Relaxed crystal structures

RbSb2(PO4)(SO4)2 (P-1), relaxed in r2SCAN:
{"group": "P-1", "cell": {"a": 5.193, "b": 7.994, "c": 12.93, "alpha": 82.21, "beta": 87.73, "gamma": 86.85}, "sites": [["Rb", "2i", 0.2249, 0.3336, 0.1462], ["Sb", "2i", 0.2801, 0.2351, 0.4628], ["Sb", "2i", 0.3073, 0.1939, 0.8243], ["P", "2i", 0.2338, 0.5333, 0.6398], ["S", "2i", 0.2089, 0.8881, 0.3444], ["S", "2i", 0.2408, 0.7887, 0.0292], ["O", "2i", 0.0036, 0.6984, 0.0701], ["O", "2i", 0.0126, 0.3502, 0.3633], ["O", "2i", 0.0651, 0.1067, 0.6821], ["O", "2i", 0.2124, 0.4245, 0.7475], ["O", "2i", 0.2308, 0.8297, 0.4573], ["O", "2i", 0.2439, 0.954, 0.0646], ["O", "2i", 0.2495, 0.4349, 0.5469], ["O", "2i", 0.2657, 0.788, 0.9172], ["O", "2i", 0.3193, 0.0555, 0.317], ["O", "2i", 0.3575, 0.7635, 0.2847], ["O", "2i", 0.4687, 0.6784, 0.0794], ["O", "2i", 0.4745, 0.6371, 0.641]]}

RbSb2F11 (P-1), relaxed in r2SCAN:
{"group": "P-1", "cell": {"a": 5.093, "b": 5.132, "c": 8.604, "alpha": 83, "beta": 75.54, "gamma": 83.5}, "sites": [["Rb", "1a", 0, 0, 0], ["Sb", "2i", 0.4392, 0.3824, 0.2948], ["F", "1h", 0.5, 0.5, 0.5], ["F", "2i", 0.115, 0.2624, 0.4201], ["F", "2i", 0.2235, 0.4862, 0.8129], ["F", "2i", 0.269, 0.7185, 0.2543], ["F", "2i", 0.3606, 0.9369, 0.6631], ["F", "2i", 0.3988, 0.2662, 0.1024]]}

Rb2SbF5 (Cmcm), relaxed in r2SCAN:
{"group": "Cmcm", "cell": {"a": 6.401, "b": 13.671, "c": 6.818}, "sites": [["Sb", "4c", 0, 0.0891, 0.25], ["Rb", "4c", 0.5, 0.2585, 0.25], ["Rb", "4c", 0.5, 0.0572, 0.75], ["F", "4c", 0, 0.2327, 0.25], ["F", "16h", 0.2317, 0.1173, 0.0416]]}

RbSb(PF6)F3 (R3m), relaxed in r2SCAN:
{"group": "R3m", "cell": {"a": 7.498, "c": 13.922}, "sites": [["Rb", "3a", 0, 0, 0], ["Sb", "3a", 0, 0, 0.4411], ["P", "3a", 0, 0, 0.7379], ["F", "9b", 0.1016, 0.8984, 0.6723], ["F", "9b", 0.2127, 0.7873, 0.0292], ["F", "9b", 0.2318, 0.7682, 0.4738]]}

RbSb(BF4)F3 (P213), relaxed in r2SCAN:
{"group": "P2_13", "cell": {"a": 8.729}, "sites": [["Rb", "4a", 0.0898, 0.0898, 0.0898], ["Sb", "4a", 0.464, 0.464, 0.464], ["B", "4a", 0.7711, 0.7711, 0.7711], ["F", "4a", 0.8626, 0.8626, 0.8626], ["F", "12b", 0.8391, 0.6263, 0.749], ["F", "12b", 0.5723, 0.6486, 0.4048]]}

RbSb4F13 (I-4), relaxed in r2SCAN:
{"group": "I-4", "cell": {"a": 10.009, "c": 6.027}, "sites": [["F", "2a", 0, 0, 0], ["Rb", "2b", 0, 0, 0.5], ["Sb", "8g", 0.2751, -0.002, 0.9729], ["F", "8g", 0.2208, 0.1057, 0.2241], ["F", "8g", 0.1975, 0.1197, 0.7602], ["F", "8g", 0.4317, 0.1171, 0.9541]]}

Rb2SbSiF9 (R3m), relaxed in r2SCAN:
{"group": "R3m", "cell": {"a": 5.732, "c": 21.132}, "sites": [["Rb", "3a", 0, 0, 0], ["Rb", "3a", 0, 0, 0.2481], ["Sb", "3a", 0, 0, 0.4908], ["Si", "3a", 0, 0, 0.7269], ["F", "9b", 0.1415, 0.8585, 0.7723], ["F", "9b", 0.1526, 0.8474, 0.548], ["F", "9b", 0.1931, 0.8069, 0.3473]]}

RbSb(BF4)F3 (P21), relaxed in r2SCAN:
{"group": "P2_1", "cell": {"a": 6.948, "b": 6.118, "c": 9.563, "beta": 106.04}, "sites": [["Rb", "2a", 0.7574, 0.25, 0.0239], ["Sb", "2a", 0.3179, 0.3266, 0.2975], ["F", "2a", 0.1746, 1.0804, 0.1881], ["F", "2a", 0.0959, 0.4988, 0.1798], ["F", "2a", 0.448, 0.3628, 0.145], ["B", "2a", 0.6283, 0.8368, 0.3125], ["F", "2a", 0.4497, 0.7233, 0.3143], ["F", "2a", 0.611, 0.0512, 0.3658], ["F", "2a", 0.638, 0.8529, 0.1693], ["F", "2a", 0.7915, 0.7325, 0.4013]]}

RbSb(BF4)F3 (R3), relaxed in r2SCAN:
{"group": "R3", "cell": {"a": 6.759, "c": 12.838}, "sites": [["B", "3a", 0, 0, 0], ["F", "3a", 0, 0, 0.893], ["Rb", "3a", 0, 0, 0.3552], ["Sb", "3a", 0, 0, 0.657], ["F", "9b", 0.2117, 0.1761, 0.0384], ["F", "9b", 0.2607, 0.0921, 0.567]]}
